Relaxed structures from a DFT study of an O vacancy near the interface of Al2O3 on Ga-terminated GaAs(001)

They can include metastable forms and reference structures, such as a clean host or a free molecule. Learned potentials proposed many of the starting structures, and made any amorphous part.

A reaction's end (Al56As48Ga56H4O94, charge +2), relaxed in r2SCAN:
258
Lattice="11.3358 0 0 0 11.3358 0 -0.0466 0.1965 31.2178" pbc="T T T"
Ga 8.651 8.707 0.186
Ga 8.16 2.739 0.269
O 1.77 4.119 0.269
Ga 2.558 8.819 0.253
Ga 0.115 11.247 0.338
Ga 5.784 5.484 0.354
Ga 5.264 0.469 0.504
Ga 2.869 2.907 1.002
As 9.82 4.273 1.392
As 1.267 7.132 1.486
As 7.068 7.245 1.493
As 4.11 10.038 1.709
As 9.9 10.037 1.765
As 1.349 1.319 1.914
As 6.98 1.433 1.88
As 4.384 4.417 1.993
Ga 8.467 5.711 2.92
Ga 11.228 2.937 2.992
Ga 2.7 5.817 3.048
Ga 5.616 8.578 3.002
Ga 11.307 8.504 3.061
Ga 8.457 11.352 3.21
Ga 5.721 2.928 3.344
Ga 2.794 11.324 3.295
As 9.87 7.08 4.449
As 9.871 1.52 4.512
As 1.347 4.303 4.453
As 4.187 7.187 4.465
As 7.017 9.912 4.535
As 4.226 1.463 4.619
As 7.161 4.391 4.576
As 1.348 9.885 4.584
Ga 11.285 0.048 5.906
Ga 2.76 2.899 5.932
Ga 11.289 5.694 5.896
Ga 5.615 5.755 5.887
Ga 8.466 8.484 5.902
Ga 8.503 2.904 5.969
Ga 2.813 8.531 5.965
Ga 5.648 11.36 5.978
As 4.227 4.305 7.317
As 1.391 7.09 7.336
As 9.889 9.931 7.311
As 1.375 1.436 7.351
As 7.081 1.461 7.355
As 9.917 4.286 7.381
As 7.042 7.107 7.359
As 4.229 9.94 7.38
Ga 5.633 2.868 8.735
Ga 2.822 5.7 8.741
Ga 11.318 8.518 8.73
Ga 8.502 11.354 8.727
Ga 11.302 2.838 8.77
Ga 8.459 5.672 8.76
Ga 5.656 8.534 8.777
Ga 2.803 11.35 8.763
As 1.418 4.256 10.13
As 4.257 1.412 10.157
As 9.896 1.399 10.201
As 7.054 4.247 10.203
As 4.228 7.117 10.19
As 9.899 7.092 10.151
As 1.398 9.908 10.194
As 7.116 9.944 10.16
Ga 2.806 2.819 11.506
Ga -0.009 5.652 11.514
Ga 8.443 2.779 11.61
Ga 5.652 5.709 11.583
Ga 2.829 8.516 11.635
Ga 8.519 8.519 11.564
Ga -0.014 11.312 11.604
Ga 5.713 11.347 11.56
As 4.199 4.232 12.907
As 9.947 4.201 12.931
As 1.443 1.404 12.968
As 1.36 7.037 13.007
As 7.087 7.157 12.995
As 4.329 9.951 13.003
As 7.058 1.36 13.113
As 9.929 9.873 13.066
Ga 8.555 5.676 14.235
Ga 2.761 5.557 14.33
Ga 2.985 0.12 14.36
Ga 11.29 2.731 14.355
Ga 5.565 2.882 14.37
Ga 0.077 8.507 14.474
Ga 5.677 8.532 14.489
Ga 8.49 11.201 14.519
As 7.101 4.324 15.58
As 4.241 6.9 15.678
As 1.739 9.889 15.709
As 1.388 4.068 15.845
As 10.002 1.264 15.868
As 9.848 7.022 15.877
As 4.171 1.612 15.955
As 7.08 9.876 16.116
Ga 8.364 2.757 16.844
Ga 11.193 5.393 17.064
Ga 5.72 5.616 17.104
Ga 0.397 11.291 17.092
Ga 5.848 0.4 17.224
Ga 3.101 8.362 17.157
Ga 8.097 7.931 17.378
Ga 2.428 2.642 17.6
O 7.065 1.764 17.847
H 1.662 7.862 17.947
H 4.957 4.559 17.987
O 6.593 7.034 18.028
O 1.366 1.191 18.244
O 8.819 3.7 18.357
O 4.347 8.574 18.498
O 0.242 10.17 18.557
O 4.715 11.417 18.677
H 9.844 6.91 18.756
O 11.229 5.124 18.884
O 2.715 3.902 18.99
O 9.25 7.641 18.98
Al 1.193 8.786 19.369
Al 7.522 2.485 19.464
Al 5.726 7.718 19.587
Al 9.965 3.913 19.712
Al 4.207 9.894 19.733
O 2.382 10.041 19.749
Al 1.142 11.399 19.696
O 6.394 3.842 19.997
Al 4.292 4.163 20.017
Al 5.2 0.957 20.104
Al 1.302 4.67 20.101
O 4.753 6.006 20.097
O 6.197 9.512 20.074
O 6.905 0.894 20.292
O 1.842 7.143 20.279
O 9.055 2.438 20.371
O 0.261 3.185 20.393
O 7.14 6.988 20.561
O 4.297 2.374 20.707
Al 8.732 7.686 20.721
O -0.02 8.684 20.686
O 10.845 11.408 20.711
O 8.991 5.046 20.818
Al 7.155 5.238 20.814
Al 3.424 6.773 21.029
O 4.263 8.391 21.008
O 8.707 9.408 21.035
O 1.843 0.988 21.101
Al 7.302 10.567 21.097
O 2.852 4.847 21.229
O 4.366 11.126 21.181
Al 9.685 1.22 21.361
O 0.254 5.413 21.527
Al 0.48 7.18 21.506
Al 10.343 9.907 21.541
Al 3.412 1.234 21.831
Al 0.847 2.263 21.758
O 9.817 7.186 22.114
O 8.534 0.264 22.179
Al 9.94 5.311 22.393
Al 5.014 9.298 22.376
O 6.671 5.211 22.519
O 10.71 1.885 22.654
O 6.461 10.341 22.765
O 2.082 2.882 22.866
O 3.482 6.689 22.887
Al 2.847 4.6 23.044
O 0.974 7.698 23.114
O 6.027 7.902 23.092
O 6.616 2.138 23.241
O 8.975 3.89 23.268
Al 5.328 6.223 23.347
O 10.719 9.796 23.278
O 3.938 0.9 23.469
Al 7.185 3.813 23.5
O 3.634 9.456 23.543
O 4.506 4.472 23.594
Al 7.629 0.35 23.726
Al 10.57 7.638 23.888
Al 2.556 7.988 23.882
Al 9.79 2.512 24.032
O 10.61 5.827 24.012
Al 7.156 8.842 24.142
O 1.449 0.749 24.292
Al 5.307 1.634 24.29
Al 0.327 10.724 24.459
Al 3.014 10.961 24.466
O 1.937 4.556 24.602
O 8.229 10.206 24.555
Al 1.497 2.651 24.66
O 8.744 7.827 24.699
O 8.712 1.415 24.813
O 11.108 3.131 24.984
O 1.717 9.714 25.001
O 6.754 4.247 25.137
O 5.231 6.325 25.091
O 6.388 0.5 25.184
Al 4.939 4.491 25.396
Al 10.85 4.853 25.428
O 4.628 2.685 25.498
O 2.287 7.243 25.539
O 10.971 8.217 25.593
O 6.08 8.982 25.629
Al 9.446 9.425 25.552
O 10.581 10.814 25.837
O 3.949 11.431 25.931
Al 2.202 5.521 26.099
O 9.345 5.175 26.32
Al 1.276 8.526 26.279
Al 7.77 1.166 26.415
O 1.997 2.358 26.396
Al 5.805 7.362 26.359
Al 5.618 10.554 26.387
Al 8.913 7.113 26.547
Al 3.673 1.769 26.616
Al 7.555 4.592 26.707
O 3.719 4.881 26.657
O 0.571 5.288 26.785
O 7.286 6.525 26.812
O 7.901 2.807 27.01
O 8.82 8.925 27.117
O 4.581 7.254 27.605
Al 10.528 11.134 27.571
O 6.676 11.506 27.593
O 9.06 0.72 27.79
Al 0.839 2.335 27.809
O 6.013 4.538 27.796
O 2.062 9.064 27.777
O 4.788 9.867 27.848
O 0.69 0.588 28.04
O 10.646 3.19 27.998
O 9.904 6.94 28.024
Al 10.367 5.198 28.134
O 4.32 1.688 28.226
Al 4.47 5.557 28.281
Al 8.982 2.673 28.418
Al 3.714 8.557 28.406
O 10.983 9.722 28.498
O 8.588 4.529 28.736
Al 9.627 8.577 28.795
Al 4.774 11.32 28.805
Al 1.398 10.379 28.949
O 1.846 2.872 29.145
O 2.945 5.457 29.062
Al 7.664 11.468 29.222
Al 6.91 4.846 29.298
O 2.988 11.319 29.331
Al 3.117 1.748 29.561
O 0.06 5.351 29.617
O 8.411 9.859 29.726
Al 1.688 4.613 29.814
O 5.624 6 29.754
O 8.257 1.86 29.866
O 3.509 8.508 30.083
O 5.988 11.455 30.08
H 10.752 0.948 30.42
O 9.778 7.747 30.491
O 1.144 10.126 30.72
O 6.897 4.218 30.935
O 3.953 1.985 31.067
Ga 10.836 6.277 31.17

A reaction's end (Al56As48Ga56H4O94, charge +2), relaxed in r2SCAN:
258
Lattice="11.3358 0 0 0 11.3358 0 -0.0466 0.1965 31.2178" pbc="T T T"
O 1.76 4.11 0.246
Ga 8.646 8.691 0.173
Ga 8.151 2.733 0.272
Ga 5.773 5.478 0.345
Ga 2.556 8.812 0.254
Ga 0.107 11.241 0.328
Ga 5.253 0.464 0.51
Ga 2.851 2.904 1
As 9.801 4.277 1.393
As 1.247 7.135 1.484
As 7.044 7.248 1.487
As 4.087 10.044 1.717
As 9.877 10.041 1.753
As 1.321 1.324 1.913
As 6.957 1.443 1.885
As 4.36 4.424 1.987
Ga 8.439 5.719 2.922
Ga 11.201 2.942 3
Ga 5.589 8.583 3.008
Ga 2.675 5.823 3.053
Ga 11.279 8.511 3.061
Ga 8.431 0.019 3.21
Ga 5.691 2.939 3.35
Ga 2.763 11.332 3.302
As 9.832 1.534 4.517
As 1.31 4.319 4.459
As 9.832 7.096 4.453
As 4.147 7.203 4.474
As 6.981 9.928 4.539
As 4.188 1.479 4.625
As 7.124 4.408 4.583
As 1.307 9.901 4.59
Ga 11.241 0.066 5.917
Ga 2.719 2.916 5.942
Ga 11.244 5.71 5.907
Ga 5.572 5.771 5.899
Ga 8.423 8.501 5.911
Ga 5.606 0.041 5.988
Ga 8.461 2.92 5.981
Ga 2.766 8.549 5.981
As 4.172 4.331 7.33
As 9.833 9.958 7.322
As 1.322 1.464 7.361
As 7.028 1.486 7.37
As 9.864 4.311 7.397
As 1.332 7.114 7.352
As 6.989 7.133 7.369
As 4.175 9.969 7.395
Ga 11.252 8.546 8.747
Ga 8.443 11.377 8.748
Ga 5.575 2.897 8.752
Ga 11.253 2.866 8.79
Ga 2.762 5.726 8.76
Ga 8.397 5.699 8.778
Ga 5.594 8.556 8.793
Ga 2.745 11.384 8.782
As 9.839 1.428 10.216
As 4.18 1.464 10.182
As 1.352 4.294 10.161
As 6.976 4.29 10.223
As 4.158 7.149 10.209
As 9.816 7.135 10.171
As 1.339 9.936 10.204
As 7.036 9.978 10.179
Ga 11.256 5.709 11.532
Ga 8.38 2.822 11.608
Ga 2.748 2.88 11.561
Ga 5.562 5.741 11.624
Ga 8.414 8.543 11.597
Ga 11.265 11.337 11.619
Ga 5.62 11.381 11.576
Ga 2.755 8.547 11.661
As 9.858 4.265 12.925
As 1.382 1.433 12.99
As 4.102 4.315 13.002
As 1.303 7.07 13.038
As 4.248 9.981 13.04
As 6.971 1.414 13.094
As 6.956 7.202 13.051
As 9.86 9.89 13.063
Ga 8.456 5.728 14.25
Ga 11.246 2.825 14.325
Ga 2.921 0.149 14.408
Ga 5.503 2.926 14.394
Ga 2.67 5.65 14.483
Ga 11.308 8.499 14.492
Ga 8.385 11.229 14.453
Ga 5.51 8.545 14.592
As 6.993 4.397 15.631
As 9.829 1.391 15.73
As 1.552 9.985 15.746
As 1.229 4.132 15.901
As 9.817 6.98 15.874
As 3.951 7.119 15.936
As 4.14 1.649 15.999
As 7.049 9.922 16.093
Ga 0.205 0.219 16.947
Ga 8.344 2.886 16.885
Ga 5.595 5.757 17.076
Ga 5.857 0.434 17.221
Ga 10.825 5.18 17.22
Ga 8.164 8.002 17.324
Ga 2.367 2.708 17.564
Ga 2.84 8.841 17.551
O 7.102 1.864 17.947
O 9.474 3.958 17.951
O 6.654 7.098 17.971
H 5.008 4.673 18.11
H 0.965 7.909 18.124
O 1.277 1.247 18.176
O 11.168 10.437 18.409
O 4.369 8.472 18.628
O 4.798 11.275 18.674
Al 11.029 8.763 18.812
O 9.389 8.04 18.866
O 2.764 3.906 18.99
O 0.014 5.236 19.008
O 2.367 10.031 19.195
H 1.781 7.325 19.452
Al 5.833 7.643 19.53
Al 1.129 11.32 19.53
Al 7.367 2.304 19.646
Al 10.105 3.925 19.646
Al 4.055 9.782 19.819
Al 4.35 4.133 19.998
Al 5.099 0.825 20.113
O 9.077 2.372 20.079
O 6.46 3.81 20.055
Al 1.385 4.694 20.102
O 4.894 6.082 20.189
O 0.321 3.162 20.335
O 1.888 6.773 20.251
O 6.811 0.771 20.375
O 7.336 6.927 20.423
O 6.073 9.337 20.426
Al 8.861 7.734 20.586
O -0.03 8.661 20.586
O 4.322 2.317 20.679
O 10.86 11.363 20.713
O 9.078 4.905 20.81
Al 7.272 5.215 20.83
O 1.85 0.896 20.99
Al 3.518 6.727 21.11
O 8.729 9.403 21.134
Al 9.689 1.227 21.243
O 3.016 4.788 21.237
O 3.857 8.469 21.159
Al 7.301 10.509 21.219
O 4.234 11.062 21.19
Al 0.456 7.133 21.464
O 0.364 5.338 21.618
Al 10.388 9.903 21.589
Al 0.874 2.192 21.663
Al 3.352 1.266 21.859
O 9.903 7.13 22.011
O 8.54 0.328 22.154
Al 5.017 9.288 22.296
Al 10.015 5.25 22.38
O 10.706 1.912 22.544
O 6.767 5.228 22.524
O 2.176 2.765 22.764
O 6.459 10.355 22.84
O 3.531 6.601 22.935
Al 2.966 4.528 23.026
O 1.03 7.709 23.029
O 6.043 7.888 23.035
O 6.661 2.136 23.25
O 9.012 3.872 23.272
O 10.768 9.754 23.296
Al 5.402 6.203 23.357
O 3.984 0.882 23.464
Al 7.223 3.814 23.519
O 4.62 4.416 23.599
O 3.719 9.428 23.608
Al 7.665 0.37 23.74
Al 2.615 7.967 23.844
Al 10.622 7.626 23.872
Al 9.83 2.475 23.982
O 10.642 5.825 24.001
Al 7.152 8.864 24.105
O 1.48 0.72 24.248
Al 5.342 1.626 24.293
O 2.024 4.456 24.546
O 8.273 10.2 24.517
Al 0.378 10.694 24.478
Al 3.08 10.923 24.466
Al 1.543 2.599 24.622
O 8.785 7.819 24.663
O 8.764 1.405 24.814
O 11.155 3.104 24.918
O 1.761 9.7 25.011
O 5.29 6.309 25.094
O 6.434 0.503 25.198
O 6.812 4.242 25.153
Al 5.004 4.473 25.423
Al 10.853 4.815 25.401
O 4.674 2.668 25.514
O 2.3 7.2 25.488
Al 9.474 9.411 25.524
O 11.014 8.202 25.572
O 6.122 8.975 25.623
O 10.608 10.799 25.829
O 3.991 11.421 25.933
Al 2.229 5.473 26.035
O 9.374 5.154 26.309
Al 1.319 8.488 26.263
Al 7.8 1.153 26.422
O 2.021 2.32 26.371
Al 5.847 7.357 26.362
Al 5.651 10.542 26.394
Al 8.947 7.107 26.521
Al 3.703 1.754 26.618
O 3.74 4.871 26.636
Al 7.598 4.581 26.73
O 0.608 5.24 26.727
O 7.327 6.521 26.821
O 7.916 2.79 27.016
O 8.852 8.915 27.091
O 4.602 7.248 27.59
Al 10.546 11.114 27.565
O 6.704 11.49 27.6
O 9.087 0.713 27.786
Al 0.855 2.318 27.786
O 6.02 4.536 27.774
O 2.082 9.036 27.767
O 4.811 9.852 27.85
O 0.707 0.572 28.027
O 10.66 3.178 27.977
O 9.944 6.929 27.994
Al 10.381 5.182 28.112
O 4.337 1.674 28.233
Al 4.474 5.552 28.265
Al 9 2.651 28.418
Al 3.733 8.542 28.407
O 10.999 9.706 28.495
O 8.587 4.524 28.707
Al 9.644 8.56 28.781
Al 4.781 11.303 28.812
Al 1.41 10.359 28.943
O 2.949 5.454 29.043
O 1.86 2.864 29.119
Al 7.669 11.455 29.231
Al 6.908 4.839 29.288
O 2.995 11.304 29.321
Al 3.12 1.734 29.556
O 0.063 5.337 29.597
O 5.621 5.99 29.74
O 8.417 9.844 29.71
Al 1.694 4.604 29.793
O 8.264 1.849 29.866
O 3.513 8.506 30.083
O 5.991 11.444 30.089
H 10.754 0.934 30.398
O 9.768 7.725 30.472
O 1.147 10.123 30.715
O 6.893 4.212 30.923
O 3.938 1.976 31.069
Ga 10.835 6.259 31.159

A reaction's end (Al56As48Ga56H4O94, charge +2), relaxed in r2SCAN:
258
Lattice="11.3358 0 0 0 11.3358 0 -0.0466 0.1965 31.2178" pbc="T T T"
Ga 8.659 8.702 0.179
Ga 8.162 2.743 0.275
O 1.752 4.107 0.275
Ga 5.789 5.495 0.349
Ga 2.565 8.82 0.251
Ga 0.123 11.251 0.329
Ga 5.269 0.47 0.509
Ga 2.868 2.906 1.003
As 9.82 4.283 1.392
As 1.265 7.141 1.484
As 7.069 7.256 1.493
As 4.108 10.045 1.712
As 9.9 10.048 1.756
As 1.345 1.324 1.918
As 6.976 1.447 1.886
As 4.38 4.429 1.982
Ga 8.467 5.726 2.916
Ga 11.229 2.953 2.988
Ga 2.7 5.83 3.042
Ga 5.617 8.592 3.001
Ga 11.306 8.52 3.055
Ga 8.458 0.03 3.204
Ga 5.717 2.948 3.341
Ga 2.793 11.335 3.297
As 9.865 7.102 4.446
As 9.867 1.542 4.508
As 1.343 4.326 4.451
As 4.182 7.206 4.461
As 7.013 9.934 4.533
As 4.22 1.484 4.617
As 7.157 4.413 4.573
As 1.342 9.902 4.585
Ga 11.28 0.075 5.899
Ga 2.756 2.923 5.927
Ga 11.285 5.723 5.893
Ga 5.611 5.78 5.881
Ga 8.463 8.51 5.898
Ga 5.645 0.05 5.974
Ga 8.499 2.929 5.965
Ga 2.811 8.552 5.963
As 1.365 1.467 7.347
As 4.219 4.336 7.312
As 1.383 7.121 7.339
As 9.88 9.966 7.306
As 7.072 1.492 7.353
As 9.91 4.317 7.377
As 7.034 7.138 7.354
As 4.22 9.97 7.378
Ga 5.625 2.906 8.73
Ga 2.812 5.726 8.738
Ga 11.317 8.569 8.725
Ga 8.494 11.388 8.725
Ga 11.296 2.873 8.767
Ga 8.453 5.709 8.752
Ga 5.646 8.564 8.772
Ga 2.795 11.386 8.757
As 1.413 4.283 10.137
As 9.897 7.14 10.132
As 9.887 1.439 10.198
As 4.239 1.457 10.151
As 7.043 4.29 10.196
As 4.206 7.156 10.183
As 1.386 9.967 10.205
As 7.099 9.983 10.156
Ga 2.795 2.844 11.528
Ga -0.01 5.71 11.494
Ga 8.523 8.568 11.545
Ga 5.691 11.394 11.546
Ga 8.435 2.823 11.597
Ga 5.626 5.745 11.569
Ga 2.811 8.559 11.63
Ga -0.017 11.386 11.625
As 4.183 4.274 12.917
As 9.944 4.262 12.894
As 7.077 7.197 12.949
As 1.422 1.472 13.039
As 1.351 7.084 13.007
As 4.301 10.005 12.996
As 7.034 1.411 13.09
As 9.923 9.93 13.058
Ga 8.523 5.702 14.185
Ga 2.725 5.583 14.343
Ga 2.962 0.132 14.406
Ga 5.531 2.9 14.375
Ga 11.312 2.919 14.399
Ga 5.714 8.611 14.429
Ga 0.005 8.501 14.47
Ga 8.473 11.274 14.484
As 7.099 4.337 15.544
As 4.3 6.941 15.593
As 9.966 1.4 15.794
As 9.769 7.046 15.808
As 1.67 9.884 15.783
As 4.125 1.65 15.984
As 1.341 4.284 15.958
As 7.076 9.951 16.086
Ga 8.32 2.807 16.88
Ga 0.328 0.138 16.998
Ga 5.765 5.664 17.044
Ga 3.322 8.506 17.045
Ga 5.81 0.423 17.229
Ga 11.277 5.824 17.264
Ga 8.134 8.028 17.343
Ga 2.393 2.729 17.624
O 7.03 1.762 17.865
H 0.54 7.576 17.946
H 4.997 4.678 17.974
O 6.635 7.1 17.958
O 1.333 1.207 18.232
O 8.727 3.691 18.427
O 11.23 10.375 18.448
O 4.353 8.526 18.532
O 4.73 11.317 18.702
Al 10.967 8.697 18.826
O 11.206 5.097 18.932
O 9.318 8.021 18.887
O 2.794 3.922 19.005
Al 7.527 2.45 19.484
Al 5.793 7.608 19.541
O 2.297 10.068 19.604
Al 9.999 3.878 19.701
Al 1.026 11.406 19.668
Al 4.171 9.826 19.778
O 6.368 3.801 20.049
H 1.95 9.276 20.043
Al 5.181 0.882 20.133
Al 4.338 4.101 20.091
Al 1.352 4.784 20.132
O 4.821 6.064 20.13
O 6.892 0.807 20.303
O 9.099 2.341 20.328
O 1.819 6.677 20.267
O 6.084 9.365 20.294
O 0.316 3.187 20.35
O 7.261 6.906 20.438
Al 8.792 7.695 20.618
O -0.02 8.646 20.579
O 4.303 2.3 20.721
Al 7.217 5.184 20.829
O 10.834 11.316 20.768
O 9.02 4.939 20.859
Al 3.416 6.709 21.041
O 1.806 0.961 21.071
O 3.921 8.448 21.073
O 8.696 9.38 21.121
Al 7.293 10.534 21.184
O 4.304 11.073 21.199
O 3.017 4.717 21.284
Al 9.697 1.173 21.39
Al 0.503 7.088 21.435
Al 10.352 9.833 21.61
Al 0.867 2.297 21.731
O 0.279 5.301 21.652
Al 3.361 1.226 21.859
O 9.873 7.156 22.024
O 8.527 0.257 22.22
Al 4.974 9.288 22.311
Al 9.96 5.269 22.413
O 6.712 5.209 22.526
O 10.733 1.885 22.642
O 6.434 10.33 22.813
O 2.143 2.801 22.862
O 3.504 6.614 22.906
O 1.007 7.704 23.026
O 6.008 7.886 23.03
Al 2.928 4.534 23.064
O 6.633 2.124 23.264
O 8.987 3.871 23.31
Al 5.35 6.203 23.349
O 10.735 9.728 23.321
O 3.954 0.867 23.48
Al 7.196 3.804 23.525
O 4.581 4.423 23.63
O 3.657 9.426 23.581
Al 7.63 0.362 23.765
Al 2.584 7.945 23.843
Al 10.609 7.641 23.862
Al 9.812 2.49 24.04
O 10.606 5.844 24.025
Al 7.126 8.856 24.101
O 1.46 0.718 24.302
Al 5.309 1.626 24.301
Al 0.348 10.696 24.493
Al 3.038 10.923 24.485
O 1.982 4.496 24.593
O 8.224 10.198 24.553
Al 1.519 2.611 24.662
O 8.752 7.824 24.671
O 8.733 1.405 24.84
O 11.134 3.119 24.978
O 1.728 9.698 25.026
O 5.267 6.313 25.093
O 6.398 0.502 25.21
O 6.786 4.233 25.164
Al 4.98 4.476 25.43
Al 10.857 4.841 25.42
O 4.647 2.668 25.524
O 2.287 7.208 25.502
Al 9.442 9.406 25.532
O 10.985 8.193 25.586
O 6.085 8.971 25.618
O 10.573 10.797 25.839
O 3.963 11.412 25.95
Al 2.22 5.489 26.073
O 9.366 5.156 26.328
Al 1.293 8.487 26.273
Al 7.776 1.159 26.437
O 2.01 2.332 26.404
Al 5.83 7.354 26.362
Al 5.63 10.537 26.393
Al 8.938 7.103 26.528
Al 3.687 1.749 26.631
Al 7.583 4.584 26.728
O 3.734 4.878 26.663
O 0.594 5.267 26.769
O 7.312 6.518 26.821
O 7.91 2.796 27.036
O 8.833 8.911 27.108
O 4.594 7.245 27.601
Al 10.529 11.111 27.573
O 6.68 11.495 27.612
O 9.066 0.705 27.808
Al 0.848 2.315 27.812
O 6.026 4.536 27.801
O 2.073 9.033 27.776
O 4.808 9.849 27.859
O 0.693 0.568 28.036
O 10.658 3.178 28.003
O 9.927 6.929 28.012
Al 10.385 5.188 28.125
O 4.338 1.68 28.24
Al 4.485 5.551 28.285
Al 8.997 2.664 28.435
Al 3.729 8.544 28.411
O 10.993 9.704 28.501
O 8.601 4.527 28.74
Al 9.637 8.56 28.785
Al 4.798 11.311 28.806
Al 1.408 10.361 28.941
O 2.98 5.426 29.096
O 1.852 2.853 29.15
Al 7.677 11.46 29.233
Al 6.925 4.853 29.302
O 3.001 11.302 29.321
Al 3.126 1.73 29.564
O 0.077 5.346 29.609
O 8.419 9.848 29.724
Al 1.699 4.595 29.818
O 5.649 6.017 29.751
O 8.269 1.856 29.882
O 3.518 8.495 30.089
O 6 11.448 30.094
H 10.764 0.953 30.411
O 9.779 7.734 30.485
O 1.154 10.128 30.717
O 6.901 4.223 30.938
O 3.95 1.977 31.076
Ga 10.845 6.27 31.161
